Relaxed structures: R-3c InF3(01-12) on P21/c Mg3P2O8(011)

2 cells of InF3(01-12) on 1 of Mg3P2O8(011), with [2-1-10] along [100]; the film is strained by +0.9% and −4.7% in the plane and +0.4% along its normal. The learned potential PET-MAD placed the film on the substrate, for up to three pairs of terminations. DFT then relaxed up to 6 Å on each side of the interface, with the rest of the substrate held and the rest of the film rigid, and the same atoms of each slab alone.

The interface (60 F, 20 In, 24 Mg, 64 O and 16 P atoms), relaxed in r2SCAN+rVV10:
184
Lattice="5.07 0 0 -0.5206 11.0777 0 0 0 56" pbc="T T F"
O 1.07 3.239 7.286
Mg 4.545 2.599 8.216
O 1.568 5.566 8.241
P 1.59 4.057 8.471
O 3.035 3.645 8.862
O 4.354 0.876 9.024
Mg 0.912 6.877 9.392
O 0.615 3.669 9.635
O 4.203 6.221 10.078
O 2.358 8.016 10.111
O -0.215 8.538 10.08
P 4.372 0.793 10.537
Mg 4.024 4.168 10.639
P 3.751 7.594 10.603
Mg 1.254 9.693 10.805
O 0.721 0.405 11.026
O 2.827 10.844 11.086
O 3.885 2.12 11.209
O 2.429 4.826 11.762
Mg 2.187 1.356 11.974
O 3.72 7.566 12.146
O -0.015 4.789 12.438
O 1.087 9.29 12.747
P 1.406 4.385 12.823
O 1.443 2.858 13.012
Mg 3.578 5.827 13.192
Mg 4.47 8.615 13.614
O 2.077 0.481 13.81
P 1.579 10.037 14.01
O 1.911 5.089 14.111
O 2.994 9.629 14.407
O 4.352 6.915 14.637
Mg 1.313 1.979 14.801
O 0.553 9.618 15.071
O 4.706 1.15 15.589
O 2.789 2.85 15.749
O 0.159 3.511 15.685
P 4.203 2.486 16.188
Mg 1.754 4.662 16.179
P 4.375 6.837 16.17
Mg 4.029 10.2 16.179
O 0.719 6.473 16.608
O 3.349 5.812 16.672
O 3.872 8.174 16.769
O 2.434 10.783 17.287
Mg 2.195 7.344 17.556
O 4.227 2.408 17.72
O -0.007 10.772 17.95
O 1.598 4.234 18.246
P 1.408 10.364 18.348
O 1.431 8.842 18.547
Mg 4.109 0.708 18.744
Mg -0.08 3.515 19.135
O 2.077 6.459 19.332
P 2.1 4.937 19.531
O 1.911 11.067 19.633
O 3.515 4.529 19.928
O 4.872 1.815 20.159
Mg 1.313 7.957 20.323
O 1.074 4.517 20.593
O 4.706 7.127 21.11
O 0.16 9.489 21.207
O 2.789 8.828 21.271
P 4.895 1.736 21.691
Mg 4.549 5.1 21.7
P 4.203 8.464 21.709
Mg 1.754 10.639 21.7
O 1.24 1.373 22.13
O 3.869 0.712 22.193
O 4.393 3.073 22.29
O 2.955 5.683 22.808
Mg 2.716 2.244 23.078
O 4.227 8.386 23.242
O 0.514 5.672 23.472
O 1.598 10.211 23.767
P 1.929 5.264 23.869
O 1.952 3.742 24.069
Mg 4.109 6.686 24.265
Mg -0.064 9.458 24.692
O 2.598 1.351 24.871
O 2.411 6.024 25.127
P 2.108 10.9 25.062
O 3.523 10.481 25.454
O -0.171 7.746 25.765
Mg 1.808 2.846 25.866
O 1.068 10.47 26.113
O 3.344 3.811 26.61
O 0.155 2.038 26.744
O 0.721 4.388 26.795
Mg 2.292 5.593 27.066
P 4.678 3.416 27.263
P -0.168 7.647 27.311
Mg -0.462 11.042 27.276
O 3.848 6.63 27.771
O 1.255 7.28 27.789
O 4.439 8.977 27.951
O 3.424 0.093 28.198
O 4.462 3.399 28.753
Mg 2.732 8.183 28.849
O 1.176 0.6 29.148
P 2.612 0.136 29.448
Mg 0.258 2.163 29.852
O 2.007 9.765 30.097
F 1.649 3.543 30.335
F 2.88 7.061 30.402
O 3.316 1.098 30.457
F 0.354 7.498 31.371
F 4.438 10.27 31.735
F 0.474 1.92 31.794
F 4.592 4.726 31.761
In 1.154 9.254 32.041
In 3.773 6.586 32.196
In 1.345 3.813 32.318
In 3.874 0.862 32.444
F 2.042 5.644 32.836
F 2.859 8.349 32.801
F 2.997 2.699 32.907
F 1.686 10.971 33.056
F 0.403 8.806 34.007
F 4.485 6.255 34.129
F 4.828 0.702 34.24
F 0.522 3.425 34.168
F 2.989 4.101 35.343
F 2.768 9.613 35.382
F 2.28 1.348 35.477
F 1.993 6.858 35.492
In 3.741 5.877 36.038
In 1.062 8.641 35.991
In 3.99 0.325 36.085
In 1.337 3.107 36.054
F 0.398 4.866 36.614
F 0.138 10.405 36.614
F 4.742 2.115 36.724
F 4.482 7.654 36.724
F 2.154 2.85 37.939
F 2.945 5.532 37.931
F 1.894 8.388 37.939
F 2.684 11.071 37.931
F 0.613 0.733 39.142
F 0.352 6.272 39.142
F 4.705 3.522 39.248
F 4.445 9.061 39.248
In 1.361 2.506 39.834
In 3.766 5.274 39.834
In 1.1 8.045 39.834
In 3.506 10.813 39.834
F 3.091 1.494 40.412
F 2.831 7.033 40.412
F 2.105 4.282 40.522
F 1.845 9.821 40.522
F 0.568 2.16 41.728
F 4.587 5.016 41.736
F 0.308 7.699 41.728
F 4.327 10.555 41.736
F 3.046 2.9 42.94
F 2.785 8.439 42.94
F 2.329 0.15 43.046
F 2.068 5.689 43.046
In 1.389 1.902 43.632
In 3.794 4.673 43.632
In 1.129 7.441 43.632
In 3.534 10.212 43.632
F 4.718 0.992 44.225
F 0.453 3.662 44.185
F 4.457 6.53 44.225
F 0.192 9.2 44.185
F 2.209 1.731 45.55
F 1.949 7.27 45.55
F 3.051 4.332 45.566
F 2.791 9.871 45.566
F 0.38 5.232 46.275
F 0.119 10.771 46.275
F 4.897 2.42 47.329
F 4.636 7.959 47.329
In 1.484 1.223 47.43
In 3.998 4.261 47.426
In 1.224 6.762 47.43
In 3.738 9.8 47.426
F 3.142 0.298 48.137
F 2.425 3.013 48.111
F 2.881 5.837 48.137
F 2.165 8.552 48.111
F 0.233 5.359 48.733
F -0.027 10.898 48.733

The strained slab of R-3c InF3(01-12) alone (60 F and 20 In atoms), relaxed in r2SCAN+rVV10:
80
Lattice="5.07 0 0 -0.5206 11.0777 0 0 0 32" pbc="T T F"
F 2.246 5.202 7.11
F 1.986 10.739 7.109
F 0.307 2.025 7.749
F 4.672 4.747 7.722
F 0.046 7.564 7.748
F 4.412 10.286 7.721
In 3.799 0.773 8.41
In 1.253 3.812 8.417
In 3.539 6.313 8.411
In 0.993 9.351 8.416
F 2.906 2.611 8.524
F 2.646 8.151 8.527
F 2.088 5.349 9.567
F 1.827 10.887 9.566
F 4.745 0.682 10.27
F 0.532 3.294 10.294
F 4.485 6.222 10.27
F 0.272 8.833 10.294
F 3.08 4.024 11.613
F 2.819 9.564 11.611
F 2.269 1.36 11.674
F 2.009 6.899 11.673
In 3.999 0.342 12.197
In 1.335 3.125 12.217
In 3.739 5.881 12.197
In 1.075 8.664 12.217
F 0.403 4.876 12.779
F 0.143 10.415 12.779
F 4.747 2.125 12.89
F 4.487 7.664 12.89
F 3.21 0.003 14.096
F 2.159 2.86 14.104
F 2.95 5.542 14.096
F 1.899 8.399 14.104
F 0.618 0.743 15.307
F 0.358 6.282 15.307
F 4.71 3.532 15.414
F 4.45 9.071 15.414
In 1.366 2.517 15.999
In 3.771 5.285 15.999
In 1.106 8.055 15.999
In 3.511 10.823 15.999
F 3.097 1.504 16.577
F 2.836 7.043 16.577
F 2.111 4.292 16.688
F 1.85 9.831 16.688
F 0.573 2.17 17.894
F 4.592 5.027 17.902
F 0.313 7.709 17.894
F 4.332 10.566 17.902
F 3.051 2.91 19.105
F 2.791 8.449 19.105
F 2.334 0.16 19.212
F 2.073 5.699 19.212
In 1.395 1.913 19.797
In 3.799 4.683 19.797
In 1.134 7.451 19.797
In 3.539 10.222 19.797
F 4.723 1.002 20.39
F 0.458 3.672 20.35
F 4.463 6.541 20.39
F 0.198 9.211 20.35
F 2.214 1.741 21.715
F 3.057 4.342 21.732
F 1.954 7.28 21.715
F 2.796 9.881 21.732
F 0.385 5.242 22.44
F 0.125 10.781 22.44
F 4.902 2.43 23.495
F 4.642 7.969 23.495
In 1.49 1.234 23.596
In 4.003 4.271 23.591
In 1.229 6.772 23.596
In 3.743 9.81 23.591
F 3.147 0.308 24.303
F 2.43 3.023 24.276
F 2.886 5.847 24.303
F 2.17 8.562 24.276
F 0.239 5.369 24.898
F -0.022 10.908 24.898
